Relaxed surfaces of La4GeS3 (I4/mmm)

Miller indices refer to the conventional cell with roughly a = 5.9 Å, c = 11.8 Å. A slab's termination, or an adsorbate's site, needn't be the most stable one. Unless it was free, the lattice is the bulk crystal's, which may come from another functional.

A (001) slab (3 Ge, 12 La and 9 S atoms), relaxed in r2SCAN+rVV10 with the first 8 atoms held:
24
Lattice="5.9688 0 0 0 5.9688 0 0 0 30.6104" pbc="T T F"
La 0 0 13.831
S 2.984 0 13.817
S 0 2.984 13.817
La 2.984 2.984 13.802
S 0 0 16.808
La 2.984 0 16.808
La 0 2.984 16.808
Ge 2.984 2.984 16.808
S 2.984 0 7.783
S 0 2.984 7.783
La 0 0 7.932
La 2.984 2.984 8.043
Ge 0 0 10.815
La 2.984 0 10.839
La 0 2.984 10.839
S 2.984 2.984 10.851
La 0 0 19.772
S 2.984 0 19.81
S 0 2.984 19.81
La 2.984 2.984 19.803
La 2.984 0 22.701
La 0 2.984 22.701
Ge 0 0 22.797
S 2.984 2.984 22.804

A (301) slab (12 Ge, 48 La and 36 S atoms), relaxed in r2SCAN+rVV10:
96
Lattice="5.9688 0 0 0 36.3869 0 0 0 27.4159" pbc="T T F"
S 0 6.076 7.783
La 2.984 6.169 7.916
S 2.984 8.925 8.322
S 0 27.262 8.31
La 2.984 27.236 8.398
La 0 8.902 8.472
Ge 0 11.887 8.71
Ge 2.984 30.081 8.695
La 2.984 11.857 8.878
La 0 30.102 8.867
S 2.984 14.807 9.306
S 0 33.038 9.305
La 0 14.772 9.468
La 2.984 32.999 9.49
S 0 17.714 9.725
S 2.984 35.927 9.767
La 2.984 17.689 9.886
La 0 35.907 9.926
S 0 2.405 10.334
S 2.984 20.597 10.289
La 2.984 2.36 10.523
La 0 20.581 10.455
La 0 5.353 10.715
Ge 2.984 5.382 10.663
Ge 0 23.544 10.654
La 2.984 23.502 10.857
S 2.984 26.55 11.145
S 0 8.366 11.243
La 0 26.523 11.163
La 2.984 8.381 11.3
La 0 11.323 11.736
S 2.984 11.325 11.7
S 0 29.517 11.678
La 2.984 29.531 11.714
S 0 14.261 12.243
La 2.984 14.241 12.279
La 0 32.447 12.281
S 2.984 32.463 12.253
Ge 2.984 17.217 12.712
Ge 0 35.422 12.749
La 0 17.215 12.786
La 2.984 35.403 12.811
S 0 20.173 13.243
La 0 1.988 13.317
S 2.984 1.974 13.325
La 2.984 20.177 13.281
S 0 4.922 13.7
La 2.984 4.924 13.716
La 0 23.114 13.7
S 2.984 23.116 13.716
La 0 7.86 14.135
La 2.984 26.05 14.099
S 0 26.064 14.091
S 2.984 7.865 14.173
La 2.984 10.823 14.63
La 0 29.022 14.605
Ge 0 10.821 14.704
Ge 2.984 29.003 14.667
La 0 13.797 15.136
La 2.984 31.978 15.135
S 2.984 13.777 15.173
S 0 31.962 15.163
S 0 16.713 15.716
La 2.984 16.715 15.68
La 0 34.894 15.702
S 2.984 34.908 15.738
La 0 19.657 16.116
S 2.984 19.672 16.173
S 0 1.488 16.271
La 2.984 1.515 16.253
La 0 4.536 16.559
La 2.984 22.685 16.701
Ge 2.984 4.494 16.762
Ge 0 22.656 16.753
La 0 25.678 16.893
La 2.984 7.457 16.961
S 0 7.441 17.127
S 2.984 25.633 17.082
La 0 10.349 17.53
La 2.984 28.518 17.489
S 0 28.497 17.648
S 2.984 10.324 17.691
La 2.984 13.266 17.948
La 0 31.426 17.926
S 0 13.231 18.109
S 2.984 31.387 18.111
La 0 16.18 18.538
La 2.984 34.323 18.549
Ge 2.984 16.151 18.706
Ge 0 34.343 18.721
La 2.984 19.136 18.944
La 0 0.802 19.018
S 2.984 0.776 19.106
S 0 19.113 19.094
La 0 21.869 19.5
S 2.984 21.961 19.633

A (301) slab (6 Ge, 24 La and 18 S atoms), relaxed in r2SCAN+rVV10 with the first 20 atoms held:
48
Lattice="5.9688 0 0 -2.9844 18.1935 0 0 0 26.9276" pbc="T T F"
S 0 8.362 11.255
La 2.984 8.377 11.257
La 0 11.313 11.745
S 2.984 11.313 11.745
La 2.984 14.249 12.234
S 0 14.264 12.236
La 0 17.214 12.727
Ge 2.984 17.214 12.727
La 0 1.986 13.22
S 2.984 1.972 13.217
S 0 4.922 13.708
La 2.984 4.922 13.708
La 0 7.858 14.196
S 2.984 7.873 14.199
Ge 0 10.824 14.689
La 2.984 10.824 14.689
La 0 13.789 15.182
S 2.984 13.774 15.18
S 0 16.725 15.671
La 2.984 16.725 15.671
S 0.001 6.076 7.772
La 2.985 6.168 7.897
S 2.984 8.925 8.307
La 0 8.897 8.476
Ge 0 11.877 8.721
La 2.985 11.847 8.9
S 2.984 14.801 9.282
La -0.001 14.77 9.457
S 0 17.723 9.696
La 2.984 17.689 9.882
S -0.001 2.397 10.254
La 2.984 2.365 10.436
Ge 2.985 5.382 10.645
La 0 5.354 10.705
S 0 1.5 16.193
La 2.985 1.517 16.169
La 0 4.52 16.553
Ge 2.985 4.488 16.741
La 2.984 7.447 16.987
S 0 7.429 17.163
La 0 10.348 17.538
S 2.984 10.328 17.715
La 2.984 13.27 17.954
S 0 13.218 18.133
La 0 16.179 18.501
Ge 2.984 16.194 18.694
La 0 0.849 18.953
S 2.984 0.823 19.034

A (101) slab (3 Ge, 12 La and 9 S atoms), relaxed in r2SCAN+rVV10 with the first 8 atoms held:
24
Lattice="5.9688 0 0 -2.9844 6.6854 0 0 0 30.3345" pbc="T T F"
S 0 2.689 13.161
La 2.984 2.689 13.161
La 0 5.352 14.49
S 2.984 5.365 14.496
La 0 1.356 15.832
Ge 2.984 1.356 15.832
S 0 4.033 17.167
La 2.984 4.046 17.173
S 0 5.478 7.797
La 2.984 5.527 7.965
S 0 1.325 9.174
La 2.984 1.231 9.334
La 0 3.999 10.443
Ge 2.984 4.037 10.393
La 0 0.014 11.871
S 0 6.669 11.875
S 0 0.039 18.495
La 2.984 0.011 18.499
S 2.984 2.708 19.846
La 0 2.722 19.865
La 2.984 5.465 21.069
Ge 0 5.409 21.277
La 2.984 1.357 22.342
S 0 1.304 22.434

A (105) slab (10 Ge, 40 La and 30 S atoms), relaxed in r2SCAN+rVV10:
80
Lattice="5.9688 0 0 0 32.1531 0 0 0 26.7454" pbc="T T F"
S 2.984 2.704 7.861
La 0 2.714 7.972
S 0 9.198 8.369
S 2.984 25.242 8.37
La 2.984 9.19 8.489
La 0 25.227 8.499
Ge 0 0.034 8.869
Ge 2.984 16.09 8.911
La 2.984 0.023 9.037
La 0 15.965 9.039
S 2.984 6.627 9.508
S 0 22.644 9.513
La 0 6.665 9.699
La 2.984 22.713 9.747
S 0 13.358 10.077
S 2.984 29.433 10.075
La 2.984 13.425 10.195
La 0 29.495 10.197
S 0 3.849 10.553
La 2.984 3.9 10.56
S 2.984 20 10.645
La 0 19.983 10.682
Ge 2.984 10.53 11.013
Ge 0 26.602 11.004
La 0 10.565 11.069
La 2.984 26.638 11.063
La 0 1.13 11.745
S 2.984 1.096 11.692
S 0 17.173 11.665
La 2.984 17.257 11.669
S 0 7.782 12.284
La 2.984 7.785 12.295
La 0 23.863 12.316
S 2.984 23.87 12.286
La 0 14.422 12.863
S 2.984 14.461 12.871
S 0 30.517 12.875
La 2.984 30.503 12.858
La 0 4.967 13.316
Ge 2.984 5.003 13.382
Ge 0 21.066 13.363
La 2.984 21.102 13.429
S 0 11.608 13.875
La 2.984 11.647 13.883
La 0 27.719 13.887
S 2.984 27.705 13.87
La 2.984 2.206 14.429
S 0 2.199 14.46
La 0 18.284 14.45
S 2.984 18.287 14.462
La 2.984 24.939 15.001
La 0 8.812 15.076
S 2.984 8.896 15.08
S 0 24.972 15.053
Ge 0 15.539 15.732
La 2.984 15.504 15.677
La 0 31.584 15.682
Ge 2.984 31.62 15.741
S 0 6.069 16.101
La 2.984 6.086 16.064
La 0 22.169 16.186
S 2.984 22.22 16.192
La 2.984 28.727 16.548
La 0 12.644 16.551
S 2.984 12.711 16.669
S 0 28.79 16.67
La 0 3.356 16.999
La 2.984 19.404 17.046
S 2.984 3.425 17.233
S 0 19.442 17.238
La 2.984 10.104 17.707
La 0 26.046 17.708
Ge 0 9.979 17.835
Ge 2.984 26.035 17.876
La 2.984 0.842 18.246
La 0 16.879 18.257
S 0 0.827 18.375
S 2.984 16.871 18.376
La 2.984 23.355 18.773
S 0 23.365 18.885

A (105) slab (5 Ge, 20 La and 15 S atoms), relaxed in r2SCAN+rVV10 with the first 16 atoms held:
40
Lattice="5.9688 0 0 -2.9844 16.0765 0 0 0 26.2037" pbc="T T F"
La 0 10.536 11.152
Ge 2.984 10.536 11.152
La 0 1.118 11.72
S 2.984 1.113 11.707
S 0 7.766 12.262
La 2.984 7.766 12.262
La 0 14.414 12.804
S 2.984 14.42 12.817
La 0 4.996 13.373
Ge 2.984 4.996 13.373
S 0 11.649 13.928
La 2.984 11.655 13.942
S 0 2.226 14.483
La 2.984 2.226 14.483
La 0 8.874 15.025
S 2.984 8.879 15.039
S 2.984 2.696 7.868
La 0 2.711 7.986
S 0 9.242 8.42
La 2.984 9.232 8.566
Ge 0 0.023 8.862
La 2.984 0.017 9.045
S 2.984 6.627 9.482
La 0 6.67 9.68
S 0 13.324 10.056
La 2.984 13.384 10.18
S 0 3.855 10.572
La 2.984 3.899 10.565
Ge 0 15.549 15.722
La 2.984 15.523 15.652
S 0 6.108 16.115
La 2.984 6.103 16.058
La 0 12.677 16.596
S 2.984 12.741 16.715
La 0 3.382 17.027
S 2.984 3.448 17.263
La 2.984 10.096 17.68
Ge 0 9.987 17.811
La 2.984 0.839 18.237
S 0 0.827 18.352

A (101) slab (6 Ge, 24 La and 18 S atoms), relaxed in r2SCAN+rVV10:
48
Lattice="5.9688 0 0 0 13.3709 0 0 0 31.6632" pbc="T T F"
S 0 5.505 7.783
La 2.984 5.559 7.959
S 0 1.381 9.23
S 2.984 8.039 9.173
La 2.984 1.293 9.341
La 0 7.961 9.328
La 0 4.022 10.413
Ge 2.984 3.993 10.378
Ge 0 10.731 10.393
La 2.984 10.588 10.607
La 0 0.003 11.798
S 2.984 0 11.838
S 0 6.684 11.87
La 2.984 6.692 11.868
S 0 2.698 13.132
La 2.984 2.716 13.147
La 0 9.392 13.166
S 2.984 9.36 13.196
La 0 5.355 14.489
S 2.984 5.351 14.521
La 2.984 12.038 14.489
S 0 12.054 14.501
La 0 1.372 15.828
Ge 2.984 1.351 15.83
Ge 0 8.048 15.833
La 2.984 8.026 15.835
S 0 4.047 17.143
La 2.984 4.043 17.174
La 0 10.731 17.174
S 2.984 10.715 17.162
S 0 0.038 18.468
La 2.984 0.006 18.497
La 0 6.682 18.516
S 2.984 6.7 18.531
La 0 2.706 19.795
S 2.984 2.714 19.794
S 0 9.398 19.826
La 2.984 9.395 19.865
La 0 12.181 21.056
Ge 0 5.405 21.285
La 2.984 5.377 21.25
Ge 2.984 12.038 21.27
La 2.984 1.437 22.335
La 0 8.106 22.323
S 2.984 8.018 22.433
S 0 1.359 22.49
La 0 3.839 23.704
S 2.984 3.893 23.88

A (102) slab (5 Ge, 20 La and 15 S atoms), relaxed in r2SCAN+rVV10 with the first 16 atoms held:
40
Lattice="5.9688 0 0 0 16.9015 0 0 0 26.224" pbc="T T F"
La 0 2.126 12.045
S 2.984 2.137 12.056
La 0 6.362 12.056
S 2.984 6.362 12.056
La 0 10.598 12.066
S 2.984 10.587 12.056
La 0 14.813 12.056
Ge 2.984 14.813 12.056
S 0 0.029 14.168
La 2.984 0.039 14.179
Ge 0 4.254 14.168
La 2.984 4.254 14.168
S 0 8.479 14.168
La 2.984 8.469 14.158
S 0 12.705 14.168
La 2.984 12.705 14.168
Ge 2.984 2.119 7.826
S 2.984 6.44 7.934
La 0 2.041 7.969
La 0 6.341 7.986
Ge 0 8.481 9.85
S 0 0.029 9.928
S 0 4.236 9.902
La 2.984 4.257 9.887
La 2.984 0.135 10.025
La 2.984 8.382 10.031
La 2.984 12.634 10.143
S 0 12.694 10.059
La 0 2.092 16.079
La 0 14.718 16.117
S 2.984 2.14 16.223
La 0 6.514 16.155
S 2.984 6.375 16.283
La 0 10.61 16.348
S 2.984 14.861 16.264
Ge 2.984 10.587 16.387
La 2.984 8.369 18.199
La 2.984 12.861 18.165
S 0 12.893 18.331
S 0 8.363 18.38

A (103) slab (8 Ge, 32 La and 24 S atoms), relaxed in r2SCAN+rVV10:
64
Lattice="5.9688 0 0 0 21.5359 0 0 0 28.9044" pbc="T T F"
Ge 0 0.001 7.805
La 2.984 21.405 7.941
S 0 4.157 8.728
S 2.984 14.659 8.715
La 2.984 4.021 8.772
La 0 14.677 8.84
S 0 8.366 9.52
S 2.984 19.053 9.461
La 0 19.153 9.571
La 2.984 8.385 9.665
S 2.984 1.644 10.285
La 0 1.682 10.263
S 0 12.407 10.388
La 2.984 12.491 10.577
Ge 2.984 5.851 11.018
Ge 0 16.524 11.016
La 0 5.85 11.083
La 2.984 16.554 11.082
La 0 9.946 11.981
S 2.984 9.925 12.013
S 0 20.708 11.966
La 2.984 20.697 11.962
S 0 3.35 12.759
La 2.984 3.363 12.791
La 0 14.113 12.883
S 2.984 14.116 12.863
S 0 7.456 13.632
La 2.984 7.475 13.649
La 0 18.225 13.618
S 2.984 18.194 13.576
La 0 0.868 14.418
Ge 2.984 0.856 14.413
Ge 0 11.596 14.491
La 2.984 11.585 14.487
La 0 4.977 15.255
S 2.984 4.996 15.272
S 0 15.794 15.329
La 2.984 15.763 15.287
S 0 19.872 16.041
La 2.984 19.875 16.022
La 0 9.089 16.113
S 2.984 9.102 16.145
S 0 2.527 16.892
La 2.984 2.506 16.923
La 0 13.291 16.943
S 2.984 13.28 16.939
La 2.984 6.603 17.821
La 0 17.434 17.822
Ge 0 6.601 17.886
Ge 2.984 17.464 17.889
La 0 21.497 18.328
S 2.984 0.046 18.516
S 0 10.808 18.619
La 2.984 10.77 18.642
La 0 4.067 19.239
La 2.984 14.835 19.333
S 2.984 4.086 19.384
S 0 14.936 19.443
La 0 8.431 20.132
La 2.984 19.311 20.065
S 2.984 8.295 20.176
S 0 19.329 20.19
La 0 12.583 20.964
Ge 2.984 12.451 21.1

A (103) slab (4 Ge, 16 La and 12 S atoms), relaxed in r2SCAN+rVV10 with the first 12 atoms held:
32
Lattice="5.9688 0 0 -2.9844 10.7679 0 0 0 28.0874" pbc="T T F"
La 0 9.94 11.953
S 2.984 9.948 11.965
S 0 3.324 12.794
La 2.984 3.324 12.794
S 0 7.467 13.623
La 2.984 7.475 13.635
La 0 0.842 14.452
Ge 2.984 0.842 14.452
La 0 4.977 15.269
S 2.984 4.985 15.281
La 0 9.129 16.11
S 2.984 9.129 16.11
Ge 0 0.021 7.802
La 0 10.661 7.926
S 0 4.161 8.74
La 2.984 4.025 8.757
S 0 8.322 9.461
La 2.984 8.407 9.566
S 2.984 1.642 10.281
La 0 1.687 10.265
Ge 2.984 5.784 11.028
La 0 5.822 11.1
S 0 2.527 16.921
La 2.984 2.515 16.958
La 2.984 6.646 17.827
Ge 0 6.628 17.876
La 2.984 10.733 18.397
S 2.984 0.063 18.593
La 0 4.106 19.244
S 2.984 4.144 19.403
La 0 8.51 20.066
S 2.984 8.521 20.222
